Relaxed surfaces of Lu4Mn4B13C3 (Pm)

Miller indices refer to the conventional cell with roughly a = 5.7 Å, b = 3.4 Å, c = 11.1 Å, beta = 90.2°. A slab's termination, or an adsorbate's site, needn't be the most stable one. Unless it was free, the lattice is the bulk crystal's, which may come from another functional.

A (10-1) slab (78 B, 18 C, 24 Lu and 24 Mn atoms), relaxed in r2SCAN with the first 60 atoms held:
144
Lattice="3.4329 0 0 0 25.0498 0 0 0 30.2094" pbc="T T F"
B 1.716 6.95 11.994
B 1.716 19.475 11.994
Lu 0 10.76 12.444
Lu 0 23.285 12.444
B 1.716 8.718 12.467
B 1.716 21.243 12.467
Lu 0 1.779 12.749
B 1.716 3.822 12.681
Lu 0 14.304 12.749
B 1.716 16.347 12.681
B 1.716 5.536 13.047
B 1.716 18.061 13.047
B 1.716 12.45 13.455
B 1.716 24.975 13.455
Mn 0 4.378 13.97
Lu 0 7.359 13.961
C 1.716 9.35 13.996
Mn 0 16.903 13.97
Lu 0 19.884 13.961
C 1.716 21.875 13.996
B 1.716 2.965 14.292
B 1.716 10.981 14.293
B 1.716 15.49 14.292
B 1.716 23.506 14.293
B 1.716 1.197 14.673
B 1.716 5.606 14.745
B 1.716 13.722 14.673
B 1.716 18.13 14.745
Mn 0 12.363 14.912
Mn 0 24.888 14.912
Mn 0 9.967 15.34
Mn 0 22.492 15.34
C 1.716 4.13 15.399
C 1.716 16.655 15.399
B 1.716 8.598 15.546
B 1.716 21.123 15.546
B 1.716 6.883 15.941
B 1.716 11.392 15.942
B 1.716 19.408 15.941
B 1.716 23.917 15.942
C 1.716 0.452 16.199
Lu 0 2.411 16.216
Mn 0 5.433 16.219
C 1.716 12.977 16.199
Lu 0 14.936 16.216
Mn 0 17.958 16.219
B 1.716 9.908 16.796
B 1.716 22.433 16.796
B 1.716 4.231 17.055
B 1.716 16.755 17.055
B 1.716 5.999 17.528
Lu 0 8.041 17.505
B 1.716 18.524 17.528
Lu 0 20.566 17.505
B 1.716 1.103 17.742
B 1.716 13.628 17.742
Lu 0 11.585 17.81
Lu 0 24.11 17.81
B 1.716 2.817 18.108
B 1.716 15.342 18.108
Lu 0 4.469 7.613
Lu 0 16.994 7.613
B 1.716 6.471 7.679
B 1.716 18.996 7.679
B 1.716 8.132 7.954
B 1.716 20.657 7.954
B 1.716 2.679 8.379
B 1.716 15.204 8.379
Mn 0 7.101 8.825
Lu 0 10.142 8.797
Mn 0 19.626 8.825
Lu 0 22.667 8.797
B 1.716 1.083 9.02
B 1.716 13.608 9.02
C 1.716 12.003 9.064
C 1.716 24.528 9.064
B 1.716 5.665 9.274
B 1.716 18.19 9.274
B 1.716 3.925 9.6
B 1.716 16.45 9.6
B 1.716 8.327 9.666
B 1.716 20.852 9.666
Mn 0 2.533 9.768
Mn 0 15.058 9.768
Mn 0 0.15 10.237
Mn 0 12.675 10.237
C 1.716 6.85 10.382
C 1.716 19.375 10.382
B 1.716 11.301 10.522
B 1.716 23.826 10.522
B 1.716 1.553 10.825
B 1.716 14.078 10.825
B 1.716 9.591 10.88
B 1.716 22.116 10.88
Mn 0 8.149 11.149
Mn 0 20.674 11.149
C 1.716 3.15 11.15
Lu 0 5.103 11.159
C 1.716 15.675 11.15
Lu 0 17.628 11.159
B 1.716 0.104 11.732
B 1.716 12.629 11.732
B 1.716 9.704 18.508
B 1.716 22.229 18.508
Mn 0 1.665 19.014
Lu 0 4.65 19.031
Mn 0 14.19 19.014
Lu 0 17.174 19.031
C 1.716 6.633 19.07
C 1.716 19.158 19.07
B 1.716 0.246 19.347
B 1.716 12.771 19.347
B 1.716 8.245 19.408
B 1.716 20.77 19.408
B 1.716 11.029 19.718
B 1.716 23.554 19.718
B 1.716 2.886 19.785
B 1.716 15.411 19.785
Mn 0 9.652 20.007
Mn 0 22.177 20.007
C 1.716 1.4 20.455
Mn 0 7.257 20.463
C 1.716 13.924 20.455
Mn 0 19.782 20.463
B 1.716 5.87 20.618
B 1.716 18.395 20.618
B 1.716 4.164 20.952
B 1.716 16.689 20.952
B 1.716 8.709 21.213
C 1.716 10.311 21.165
B 1.716 21.234 21.213
C 1.716 22.836 21.165
Mn 0 2.694 21.287
Mn 0 15.219 21.287
Lu 0 12.195 21.412
Lu 0 24.72 21.412
B 1.716 7.113 21.863
B 1.716 19.638 21.863
B 1.716 1.527 22.064
B 1.716 14.052 22.064
B 1.716 3.246 22.447
B 1.716 15.771 22.447
Lu 0 5.313 22.584
Lu 0 17.838 22.584

A (001) slab (52 B, 12 C, 16 Lu and 16 Mn atoms, net moment 1.5 μB), relaxed in r2SCAN with the first 58 atoms held:
96
Lattice="6.6928 0 0 3.1711 5.8938 0 0 0 37.3726" pbc="T T F"
C 3.402 0.033 11.857
C 1.641 2.98 11.857
B 5.876 1.511 13.11
B 7.435 2.443 13.138
B 4.115 4.458 13.11
B 5.674 5.39 13.138
Lu 3.304 1.974 13.628
Lu 8.236 4.921 13.628
Mn 0.863 0.515 14.256
Mn 5.795 3.462 14.256
B 5.49 1.281 14.802
B 3.73 4.228 14.802
B 7.796 2.659 14.92
B 6.035 5.605 14.92
B 4.234 0.531 15.667
B 2.474 3.478 15.667
C 6.584 1.935 15.792
C 4.824 4.882 15.792
Mn 4.522 2.702 16.25
Mn 9.454 5.649 16.25
Lu 2.088 1.248 16.92
Lu 7.02 4.195 16.92
B 4.654 0.781 17.35
B 6.22 1.717 17.342
B 2.893 3.728 17.35
B 4.459 4.664 17.342
C 3.752 0.242 18.653
B 7.227 2.318 18.719
C 1.991 3.189 18.653
B 5.466 5.265 18.719
Lu 4.655 2.781 19.117
Lu 9.587 5.728 19.117
Mn 2.147 1.283 19.803
Mn 7.079 4.23 19.803
B 4.202 0.511 20.171
B 2.441 3.458 20.171
B 6.822 2.077 20.416
B 5.061 5.024 20.416
B 5.45 1.257 21.074
B 3.689 4.204 21.074
B 8.053 2.812 21.314
B 6.292 5.759 21.314
Mn 3.444 2.058 21.711
Mn 8.376 5.005 21.711
Lu 0.933 0.557 22.383
Lu 5.865 3.504 22.383
B 5.037 1.01 22.82
B 3.276 3.957 22.82
C 3.559 0.127 22.891
C 1.798 3.074 22.891
B 6.033 1.605 24.143
B 4.272 4.552 24.143
B 7.592 2.537 24.171
B 5.831 5.484 24.171
Lu 3.461 2.068 24.661
Lu 8.393 5.015 24.661
Mn 1.02 0.609 25.289
Mn 5.951 3.556 25.289
C 3.567 0.132 7.715
B 5.366 5.206 7.665
Lu 4.436 2.643 8.105
Lu 9.361 5.601 8.105
Mn 1.913 1.182 8.727
Mn 6.88 4.071 8.727
B 2.281 3.362 9.141
B 4.012 0.398 9.227
B 6.602 1.945 9.422
B 4.871 4.91 9.451
B 5.247 1.136 10.077
B 3.491 4.085 10.068
B 7.88 2.709 10.264
B 6.112 5.652 10.372
Mn 3.234 1.946 10.694
Mn 8.178 4.873 10.694
Lu 0.723 0.449 11.348
Lu 5.669 3.371 11.348
B 4.852 0.9 11.781
B 3.086 3.843 11.785
B 5.669 1.388 25.837
B 3.888 4.323 25.809
B 6.185 5.695 25.936
B 7.941 2.745 25.994
B 4.375 0.615 26.672
B 2.624 3.568 26.685
C 4.993 4.983 26.812
C 6.75 2.034 26.869
Mn 4.65 2.793 27.325
Mn 9.594 5.718 27.325
Lu 2.276 1.285 27.977
Lu 7.142 4.342 27.977
B 4.846 0.896 28.32
B 4.553 4.72 28.313
B 6.331 1.783 28.472
B 3.055 3.825 28.516
C 1.977 3.181 29.399
B 7.485 2.473 29.512

A (10-2) slab (78 B, 18 C, 24 Lu and 24 Mn atoms, net moment 0.7 μB), relaxed in r2SCAN with the first 54 atoms held:
144
Lattice="3.4329 0 0 0 32.1246 0 0 0 27.0794" pbc="T T F"
C 1.716 3.462 11.515
C 1.716 19.525 11.515
Lu 0 10.723 11.566
Lu 0 26.785 11.566
B 1.716 8.811 11.759
B 1.716 24.874 11.759
C 1.716 7.205 11.914
C 1.716 23.267 11.914
Lu 0 5.316 12.148
Lu 0 21.378 12.148
C 1.716 12.602 12.227
C 1.716 28.664 12.227
Lu 0 1.634 12.605
Lu 0 17.696 12.605
B 1.716 15.714 12.69
B 1.716 31.776 12.69
B 1.716 14.055 13.023
B 1.716 30.118 13.023
Mn 0 8.183 13.103
Mn 0 24.245 13.103
B 1.716 3.594 13.184
B 1.716 19.656 13.184
B 1.716 9.647 13.296
B 1.716 25.709 13.296
B 1.716 6.779 13.517
B 1.716 11.399 13.461
B 1.716 22.841 13.517
B 1.716 27.461 13.461
Mn 0 12.764 13.697
Mn 0 28.826 13.697
Mn 0 15.172 14.046
Mn 0 31.235 14.046
B 1.716 5.105 14.071
B 1.716 21.167 14.071
B 1.716 0.475 14.247
B 1.716 16.537 14.247
B 1.716 2.273 14.442
B 1.716 18.336 14.442
B 1.716 8.308 14.524
B 1.716 24.37 14.524
Mn 0 3.715 14.582
Mn 0 19.778 14.582
B 1.716 13.926 14.718
B 1.716 29.988 14.718
Lu 0 10.253 15.145
B 1.716 12.248 15.061
Lu 0 26.315 15.145
B 1.716 28.31 15.061
Lu 0 6.548 15.513
C 1.716 15.349 15.461
Lu 0 22.61 15.513
C 1.716 31.411 15.461
B 1.716 4.636 15.705
B 1.716 20.698 15.705
Lu 0 30.999 7.718
B 1.716 29.005 7.787
C 1.716 11.24 8.047
B 1.716 12.726 8.091
C 1.716 27.462 8.059
Lu 0 25.66 8.247
Lu 0 9.537 8.265
C 1.716 0.587 8.391
Lu 0 5.805 8.607
C 1.716 16.787 8.63
Lu 0 21.901 8.604
B 1.716 3.859 8.724
B 1.716 19.982 8.734
B 1.716 2.134 8.856
B 1.716 18.293 8.86
Mn 0 12.266 9.084
Mn 0 28.383 9.086
B 1.716 7.731 9.238
B 1.716 23.832 9.228
B 1.716 13.766 9.337
B 1.716 29.835 9.368
B 1.716 15.519 9.484
B 1.716 10.932 9.63
B 1.716 27.043 9.614
B 1.716 31.601 9.575
Mn 0 0.871 9.731
Mn 0 16.94 9.698
Mn 0 3.293 10.002
Mn 0 19.39 10.023
B 1.716 9.24 10.134
B 1.716 25.34 10.123
B 1.716 4.669 10.279
B 1.716 20.765 10.28
B 1.716 6.451 10.487
B 1.716 22.537 10.483
Mn 0 7.886 10.649
B 1.716 12.459 10.56
Mn 0 23.98 10.635
B 1.716 28.543 10.584
B 1.716 2.034 10.708
B 1.716 18.111 10.711
B 1.716 0.367 11.122
Lu 0 14.407 11.146
B 1.716 16.426 11.106
Lu 0 30.467 11.196
C 1.716 3.022 15.851
C 1.716 19.087 15.88
Lu 0 1.128 16.112
Lu 0 17.233 16.104
C 1.716 8.416 16.174
C 1.716 24.474 16.177
B 1.716 11.526 16.623
Lu 0 13.526 16.561
B 1.716 27.578 16.623
Lu 0 29.577 16.565
Mn 0 4.021 17.034
B 1.716 9.841 17.006
Mn 0 20.049 17.049
B 1.716 25.894 17.004
B 1.716 15.487 17.132
B 1.716 5.465 17.239
B 1.716 21.542 17.192
B 1.716 31.528 17.152
B 1.716 7.206 17.406
B 1.716 23.257 17.403
B 1.716 2.6 17.456
B 1.716 18.653 17.525
Mn 0 8.571 17.702
Mn 0 24.615 17.696
Mn 0 11.02 18.033
B 1.716 16.986 17.973
Mn 0 27.058 18.036
B 1.716 0.924 18.085
B 1.716 12.489 18.292
B 1.716 14.218 18.283
B 1.716 20.237 18.347
B 1.716 28.519 18.28
B 1.716 30.243 18.292
B 1.716 4.144 18.436
Mn 0 15.674 18.667
Mn 0 31.624 18.689
B 1.716 9.681 18.856
B 1.716 25.72 18.865
B 1.716 7.99 18.976
B 1.716 24.035 18.967
Lu 0 6.1 19.107
C 1.716 11.188 19.096
Lu 0 22.086 19.12
C 1.716 27.227 19.097
Lu 0 2.438 19.3

A (010) slab (78 B, 18 C, 24 Lu and 24 Mn atoms), relaxed in r2SCAN with the first 48 atoms held:
144
Lattice="5.7453 0 0 0.3654 22.0664 0 0 0 23.8223" pbc="T T F"
B 4.958 0.307 11.053
B 2.245 0.547 11.053
C 2.755 2.123 11.053
B 4.477 2.053 11.053
B 1.707 3.404 11.053
B 5.636 3.376 11.053
B 5.188 5.068 11.053
B 2.128 5.186 11.053
B 3.724 5.933 11.053
C 0.717 6.058 11.053
B 0.292 7.608 11.053
B 4.213 7.616 11.053
C 3.162 8.919 11.053
B 1.465 8.985 11.053
B 3.686 10.437 11.053
B 0.994 10.682 11.053
B 5.141 11.34 11.053
B 2.428 11.58 11.053
B 4.659 13.086 11.053
C 2.938 13.157 11.053
B 1.89 14.437 11.053
B 5.819 14.409 11.053
B 5.37 16.101 11.053
B 2.31 16.219 11.053
B 3.907 16.966 11.053
C 0.899 17.091 11.053
B 0.475 18.641 11.053
B 4.396 18.649 11.053
B 1.647 20.019 11.053
C 3.345 19.952 11.053
B 3.869 21.47 11.053
B 1.176 21.715 11.053
Mn 3.647 0.944 12.769
Lu 0.721 1.616 12.769
Lu 3.666 3.894 12.769
Mn 0.822 4.522 12.769
Mn 5.085 6.516 12.769
Lu 2.25 7.186 12.769
Lu 5.24 9.383 12.769
Mn 2.318 10.069 12.769
Mn 3.83 11.977 12.769
Lu 0.904 12.649 12.769
Lu 3.849 14.927 12.769
Mn 1.005 15.555 12.769
Mn 5.268 17.549 12.769
Lu 2.433 18.219 12.769
Lu 5.422 20.416 12.769
Mn 2.501 21.102 12.769
B 2.288 0.621 7.627
B 3.661 10.412 7.611
B 2.471 11.654 7.627
B 3.844 21.445 7.611
B 4.924 0.306 7.698
B 4.411 2.076 7.701
B 1.719 3.418 7.702
B 5.628 3.394 7.687
B 5.269 5.095 7.654
B 2.126 5.203 7.705
C 0.753 6.041 7.658
B 0.346 7.575 7.669
B 4.181 7.626 7.719
C 3.171 8.902 7.735
B 1.523 8.964 7.669
B 1.013 10.718 7.688
B 5.107 11.339 7.698
B 4.594 13.109 7.701
B 5.811 14.427 7.687
B 1.902 14.451 7.702
B 5.452 16.128 7.654
B 2.309 16.236 7.705
C 0.936 17.074 7.658
B 0.529 18.608 7.669
B 4.364 18.659 7.719
C 3.354 19.935 7.735
B 1.706 19.997 7.669
B 1.196 21.751 7.688
C 2.761 2.15 7.751
B 3.712 5.923 7.77
C 2.944 13.184 7.751
B 3.894 16.956 7.77
Lu 0.689 1.645 9.216
Lu 3.671 3.898 9.225
Lu 5.265 9.369 9.189
Lu 0.871 12.678 9.216
Lu 3.854 14.931 9.225
Lu 5.448 20.402 9.189
Mn 5.081 6.49 9.345
Lu 2.243 7.177 9.278
Mn 5.264 17.523 9.345
Lu 2.426 18.21 9.278
Mn 3.635 0.923 9.397
Mn 0.812 4.551 9.393
Mn 2.311 10.107 9.368
Mn 3.818 11.956 9.397
Mn 0.994 15.584 9.393
Mn 2.493 21.14 9.368
B 4.203 7.631 14.449
C 3.176 8.913 14.434
B 4.385 18.664 14.449
C 3.358 19.946 14.434
B 4.968 0.311 14.48
B 2.25 0.559 14.496
C 2.766 2.128 14.482
B 4.496 2.053 14.491
B 1.722 3.402 14.49
B 5.644 3.37 14.499
B 5.2 5.055 14.483
B 2.142 5.184 14.475
B 3.718 5.926 14.463
C 0.737 6.046 14.486
B 0.307 7.615 14.474
B 1.461 8.972 14.47
B 3.691 10.444 14.501
B 0.983 10.688 14.469
B 5.151 11.345 14.48
B 2.433 11.592 14.496
B 4.678 13.086 14.491
C 2.948 13.161 14.482
B 1.905 14.435 14.49
B 5.826 14.403 14.499
B 5.383 16.089 14.483
B 2.325 16.217 14.475
B 3.901 16.959 14.463
C 0.92 17.079 14.486
B 0.49 18.648 14.474
B 1.644 20.005 14.47
B 3.874 21.477 14.501
B 1.165 21.721 14.469
Lu 0.751 1.604 16.226
Lu 3.687 3.906 16.207
Lu 2.243 7.146 16.238
Lu 0.934 12.637 16.226
Lu 3.869 14.939 16.207
Lu 2.426 18.179 16.238
Mn 3.662 0.961 16.262
Mn 0.841 4.524 16.277
Mn 5.059 6.534 16.26
Lu 5.197 9.401 16.259
Mn 2.28 10.035 16.282
Mn 3.844 11.994 16.262
Mn 1.024 15.557 16.277
Mn 5.241 17.567 16.26
Lu 5.379 20.435 16.259
Mn 2.462 21.069 16.282

A (100) slab (52 B, 12 C, 16 Lu and 16 Mn atoms), relaxed in r2SCAN with the first 36 atoms held:
96
Lattice="3.4329 0 0 0 22.0694 0 0 0 26.4344" pbc="T T F"
Mn 0 6.5 11.098
Mn 0 17.534 11.098
B 1.716 0.337 11.167
B 1.716 11.372 11.167
B 1.716 2.026 11.666
B 1.716 13.061 11.666
B 1.716 7.603 12.001
B 1.716 18.638 12.001
B 1.716 5.815 12.392
B 1.716 16.849 12.392
Mn 0 0.929 12.502
Lu 0 3.813 12.481
Mn 0 11.963 12.502
Lu 0 14.847 12.481
B 1.716 10.451 12.586
B 1.716 21.485 12.586
C 1.716 8.866 13.07
C 1.716 19.901 13.07
C 1.716 2.064 13.365
C 1.716 13.099 13.365
B 1.716 0.538 13.863
B 1.716 11.573 13.863
B 1.716 5.041 13.976
Lu 0 7.08 13.952
Mn 0 10.031 13.981
B 1.716 16.076 13.976
Lu 0 18.115 13.952
Mn 0 21.065 13.981
B 1.716 3.35 14.437
B 1.716 14.385 14.437
B 1.716 8.908 14.793
B 1.716 19.943 14.793
Mn 0 4.436 15.327
B 1.716 10.646 15.303
Mn 0 15.47 15.327
B 1.716 21.68 15.303
B 1.716 0.662 8.08
C 1.716 2.068 8.053
Mn 0 10.136 8.097
B 1.716 11.697 8.08
C 1.716 13.102 8.053
Mn 0 21.17 8.097
B 1.716 5.14 8.247
Lu 0 7.074 8.188
B 1.716 16.175 8.247
Lu 0 18.108 8.188
B 1.716 3.45 8.59
B 1.716 14.485 8.59
B 1.716 8.987 9.051
B 1.716 20.022 9.051
Mn 0 4.537 9.522
B 1.716 10.675 9.494
Mn 0 15.572 9.522
B 1.716 21.71 9.494
Lu 0 1.666 9.704
B 1.716 5.98 9.727
Lu 0 12.7 9.704
B 1.716 17.014 9.727
B 1.716 7.66 10.184
B 1.716 18.695 10.184
B 1.716 3.441 10.551
B 1.716 14.475 10.551
C 1.716 4.98 11.006
Lu 0 9.405 11.006
C 1.716 16.014 11.006
Lu 0 20.44 11.006
B 1.716 5.883 15.43
B 1.716 16.917 15.43
Lu 0 1.577 15.451
Lu 0 12.611 15.451
B 1.716 7.543 15.892
B 1.716 18.577 15.892
B 1.716 3.323 16.267
B 1.716 14.358 16.267
C 1.716 4.875 16.689
C 1.716 15.91 16.689
Mn 0 6.392 16.838
Lu 0 9.287 16.774
Mn 0 17.427 16.838
Lu 0 20.322 16.774
B 1.716 0.275 16.972
B 1.716 11.31 16.972
B 1.716 1.966 17.401
B 1.716 13.001 17.401
B 1.716 7.476 17.769
B 1.716 18.511 17.769
B 1.716 5.707 18.08
B 1.716 16.741 18.08
Lu 0 3.866 18.215
Lu 0 14.9 18.215
Mn 0 0.815 18.376
C 1.716 8.844 18.373
B 1.716 10.258 18.381
Mn 0 11.85 18.376
C 1.716 19.878 18.373
B 1.716 21.292 18.381

A (102) slab (78 B, 18 C, 24 Lu and 24 Mn atoms), relaxed in r2SCAN with the first 54 atoms held:
144
Lattice="3.4329 0 0 0 31.5975 0 0 0 26.9564" pbc="T T F"
B 1.716 2.924 11.312
B 1.716 18.723 11.312
Lu 0 4.772 11.642
B 1.716 13.363 11.632
Lu 0 20.571 11.642
B 1.716 29.162 11.632
Lu 0 8.279 11.994
Lu 0 24.077 11.994
B 1.716 10.209 12.127
B 1.716 26.008 12.127
Mn 0 1.951 12.514
B 1.716 11.861 12.529
Mn 0 17.75 12.514
B 1.716 27.659 12.529
C 1.716 0.489 12.736
B 1.716 6.46 12.734
C 1.716 16.288 12.736
B 1.716 22.259 12.734
B 1.716 14.644 12.92
B 1.716 30.443 12.92
B 1.716 3.334 12.974
B 1.716 19.133 12.974
Mn 0 13.229 13.103
Mn 0 29.028 13.103
Mn 0 10.776 13.495
Mn 0 26.575 13.495
B 1.716 4.938 13.619
B 1.716 20.737 13.619
B 1.716 9.384 13.673
B 1.716 25.182 13.673
B 1.716 1.771 13.887
C 1.716 7.721 13.872
B 1.716 17.569 13.887
C 1.716 23.52 13.872
Mn 0 6.314 14.106
C 1.716 12.081 14.128
Mn 0 22.113 14.106
C 1.716 27.88 14.128
B 1.716 13.7 14.489
B 1.716 29.499 14.489
Lu 0 15.703 14.639
Lu 0 31.502 14.639
B 1.716 10.695 14.941
B 1.716 26.493 14.941
Lu 0 3.5 14.964
Lu 0 19.298 14.964
B 1.716 5.337 15.263
B 1.716 7.036 15.324
B 1.716 21.136 15.263
B 1.716 22.835 15.324
B 1.716 1.677 15.645
B 1.716 17.475 15.645
Lu 0 8.884 15.655
Lu 0 24.683 15.655
Lu 0 0.708 7.755
Lu 0 16.506 7.755
B 1.716 9.319 7.943
B 1.716 25.118 7.943
Lu 0 4.224 8.012
Lu 0 20.023 8.012
B 1.716 6.047 8.153
B 1.716 21.845 8.153
B 1.716 7.725 8.416
Mn 0 13.484 8.384
B 1.716 23.523 8.416
Mn 0 29.283 8.384
B 1.716 2.357 8.73
B 1.716 18.155 8.73
B 1.716 10.643 8.911
C 1.716 12.214 8.903
B 1.716 14.938 8.863
B 1.716 26.441 8.911
C 1.716 28.013 8.903
B 1.716 30.737 8.863
Mn 0 9.145 9.012
Mn 0 24.943 9.012
Mn 0 6.671 9.437
Mn 0 22.47 9.437
B 1.716 0.793 9.569
B 1.716 16.591 9.569
B 1.716 5.251 9.694
B 1.716 21.05 9.694
C 1.716 3.6 9.868
B 1.716 13.454 9.871
C 1.716 19.399 9.868
B 1.716 29.253 9.871
Mn 0 2.182 10.068
C 1.716 7.989 10.087
Mn 0 17.981 10.068
C 1.716 23.788 10.087
B 1.716 9.576 10.469
B 1.716 25.375 10.469
Lu 0 11.575 10.631
Lu 0 27.374 10.631
B 1.716 6.593 10.94
Lu 0 15.153 10.919
B 1.716 22.392 10.94
Lu 0 30.951 10.919
B 1.716 1.206 11.238
B 1.716 17.005 11.238
Lu 0 12.378 16.002
Lu 0 28.177 16.002
B 1.716 14.312 16.126
B 1.716 30.11 16.126
Mn 0 6.071 16.541
Mn 0 21.87 16.541
B 1.716 0.202 16.566
B 1.716 16.001 16.566
C 1.716 4.596 16.741
B 1.716 10.58 16.729
C 1.716 20.395 16.741
B 1.716 26.379 16.729
B 1.716 2.951 16.889
B 1.716 18.749 16.889
B 1.716 7.446 17.012
B 1.716 23.245 17.012
Mn 0 1.54 17.136
Mn 0 17.339 17.136
Mn 0 14.839 17.504
Mn 0 30.638 17.504
B 1.716 9.074 17.65
B 1.716 13.432 17.692
B 1.716 24.872 17.65
B 1.716 29.231 17.692
C 1.716 11.824 17.828
C 1.716 27.623 17.828
B 1.716 5.838 17.903
B 1.716 21.637 17.903
C 1.716 0.518 18.227
Mn 0 10.41 18.207
C 1.716 16.317 18.227
Mn 0 26.209 18.207
B 1.716 2.081 18.454
B 1.716 17.88 18.454
Lu 0 3.972 18.595
B 1.716 14.846 18.623
Lu 0 19.771 18.595
B 1.716 30.644 18.623
Lu 0 7.653 19.011
Lu 0 23.452 19.011
B 1.716 10.991 19.102
B 1.716 26.79 19.102
B 1.716 9.409 19.351
B 1.716 25.208 19.351

A (20-1) slab (52 B, 12 C, 16 Lu and 16 Mn atoms, net moment 3.7 μB), relaxed in r2SCAN with the first 46 atoms held:
96
Lattice="3.4329 0 0 0 22.8969 0 0 0 28.9442" pbc="T T F"
Mn 0 18.319 11.867
Lu 0 7.484 12.007
Lu 0 1.774 12.059
Lu 0 15.371 12.532
Lu 0 21.147 12.545
Mn 0 4.578 12.675
Mn 0 10.332 12.776
C 1.716 13.457 12.949
B 1.716 17.331 12.948
B 1.716 11.855 13.049
B 1.716 19.161 13.019
B 1.716 0.122 13.157
B 1.716 5.947 13.16
B 1.716 3.272 13.301
B 1.716 9.042 13.28
B 1.716 7.457 14.044
B 1.716 1.631 14.064
C 1.716 4.652 14.124
B 1.716 10.596 14.209
B 1.716 14.433 14.31
B 1.716 16.185 14.288
B 1.716 21.771 14.299
C 1.716 20.115 14.37
Mn 0 0.359 14.597
Mn 0 6.104 14.636
Lu 0 12.456 14.827
Lu 0 18.166 14.776
Lu 0 3.156 15.301
Lu 0 8.932 15.314
Mn 0 15.26 15.444
Mn 0 21.014 15.544
C 1.716 1.242 15.717
B 1.716 5.116 15.717
B 1.716 6.946 15.787
B 1.716 22.536 15.817
B 1.716 10.804 15.925
B 1.716 16.629 15.929
B 1.716 19.724 16.048
B 1.716 13.954 16.07
B 1.716 12.313 16.832
B 1.716 18.139 16.813
C 1.716 15.334 16.892
B 1.716 21.278 16.978
B 1.716 2.218 17.078
B 1.716 3.97 17.056
B 1.716 9.556 17.068
B 1.716 1.719 7.943
B 1.716 0.218 8.661
B 1.716 3.209 8.682
B 1.716 17.591 8.742
B 1.716 15.912 8.846
Mn 0 1.805 8.957
C 1.716 21.574 8.978
Lu 0 19.743 9.13
Lu 0 13.939 9.229
Lu 0 4.597 9.75
Mn 0 16.781 9.822
Mn 0 22.532 10.005
B 1.716 1.096 10.253
C 1.716 2.706 10.263
B 1.716 12.376 10.375
B 1.716 18.163 10.37
B 1.716 15.481 10.575
B 1.716 21.241 10.568
B 1.716 13.862 11.281
B 1.716 19.657 11.281
B 1.716 10.971 11.356
C 1.716 16.882 11.394
B 1.716 5.483 11.503
B 1.716 22.791 11.454
B 1.716 3.729 11.568
C 1.716 9.432 11.746
Mn 0 12.547 11.774
C 1.716 7.922 17.128
Mn 0 11.06 17.394
Mn 0 16.761 17.408
Lu 0 0.239 17.646
Lu 0 5.986 17.567
Lu 0 19.533 18.125
Mn 0 3.047 18.228
Lu 0 13.847 18.206
Mn 0 8.841 18.354
C 1.716 11.958 18.391
B 1.716 15.834 18.443
B 1.716 17.597 18.477
B 1.716 4.421 18.704
B 1.716 1.771 18.805
B 1.716 7.531 18.807
B 1.716 10.41 18.768
B 1.716 5.955 19.51
C 1.716 3.045 19.699
B 1.716 9.01 19.741
Mn 0 4.664 20.194
Lu 0 7.45 20.891
B 1.716 3.874 20.977
B 1.716 5.51 21.215
